Relaxed point defects in Zn3Mg2S4Te (P21)

Each is one defect in a periodic cell, named by the atoms that it adds and removes. Nearby atoms may have rearranged, and its site needn't be the most stable one. Unless it was free, the lattice is the bulk crystal's, which may come from another functional.

Zn in place of one Te atom (Mg12S24Te5Zn19, charge -3, atomic moments summing to 0.4 μB), relaxed in r2SCAN:
60
Lattice="-6.9535 -6.4756 0.0064 -3.4706 6.4756 -9.9889 3.4829 -6.4756 -9.9953" pbc="T T T"
Te -5.832 -7.244 -17.962
Mg -5.832 -3.586 -18.033
Zn -1.387 0.054 -17.948
S -4.713 -4.022 -15.944
Mg -2.438 -3.169 -15.861
S -2.365 -0.686 -15.949
Zn -4.579 -6.333 -15.779
S -0.948 -3.948 -14.084
Zn 1.201 -3.1 -14.11
S -5.809 -0.639 -14.133
Mg -1.079 -6.38 -14.028
S -8.102 -3.926 -14.03
Mg -1.028 0.103 -13.984
S -5.666 -7.246 -13.934
Zn -5.797 -3.087 -13.869
Zn -4.526 -3.87 -12.078
Zn -2.256 -3.405 -12.104
Te -4.537 -10.528 -11.961
Zn -2.069 -9.622 -11.989
S -2.134 -7.296 -12.005
Mg -4.572 -1.184 -12.028
S -2.084 -0.863 -12.044
S -9.085 -0.846 -12.008
Te -4.579 2.349 -11.985
Zn -2.102 3.244 -12.015
Mg -4.499 -6.372 -11.803
Zn -1.106 0.06 -10.197
S -1.078 -10.564 -10.082
Zn -1.047 -6.399 -10.15
S -1.013 -4.075 -10.075
Zn -5.779 -3.621 -10.137
Zn -7.946 0.01 -10.14
S -8.142 -4.085 -10.027
S -5.871 -7.31 -9.897
S 1.106 -7.325 -9.901
S -5.868 -0.903 -9.892
Zn -5.849 3.254 -9.891
Zn 1.095 -3.168 -9.838
Mg -2.447 -3.566 -8.154
Te -2.369 -7.255 -8.032
Zn -4.892 -6.403 -7.98
S 2.181 -4.07 -7.96
Te -2.407 -0.766 -8.018
Zn -4.93 0.08 -8.044
Mg -2.44 2.901 -8.023
S -4.815 -4.092 -7.918
S -4.853 2.438 -7.936
S -5.883 -7.186 -5.984
S -8.127 -4.048 -5.96
S -1.239 -3.99 -6.036
Mg 1.064 -3.174 -5.962
Mg -5.861 -3.131 -5.972
S -5.855 -0.674 -5.981
Zn -1.105 -6.327 -5.892
Zn -1.135 0.077 -5.883
Mg -4.6 -6.364 -4.051
Zn -2.346 -3.212 -4.098
S -4.606 -3.902 -4.008
S -2.271 -0.835 -4.042
Mg -1.066 -0.397 -1.946
